Relaxed surfaces of ScInS3 (P21/m)

Miller indices refer to the conventional cell with roughly a = 6.5 Å, b = 3.8 Å, c = 8.8 Å, beta = 90.5°. A slab's termination, or an adsorbate's site, needn't be the most stable one. Unless it was free, the lattice is the bulk crystal's, which may come from another functional.

A (001) slab (4 In, 12 S and 4 Sc atoms), relaxed in r2SCAN+rVV10:
20
Lattice="3.7281 0 0 0 6.6653 0 0 0 29.9044" pbc="T T F"
S 0.932 0.242 7.433
S 2.796 3.833 7.502
In 0.932 2.493 8.431
Sc 2.796 5.994 8.852
S 2.796 1.573 10.331
S 0.932 5.077 10.541
Sc 0.932 0.651 12.007
In 2.796 4.161 12.464
S 0.932 2.811 13.377
S 2.796 6.419 13.429
S 0.932 0.653 16.475
S 2.796 4.26 16.528
In 0.932 2.91 17.44
Sc 2.796 6.421 17.898
S 2.796 1.994 19.363
S 0.932 5.498 19.573
Sc 0.932 1.077 21.053
In 2.796 4.578 21.473
S 0.932 3.238 22.403
S 2.796 0.164 22.471
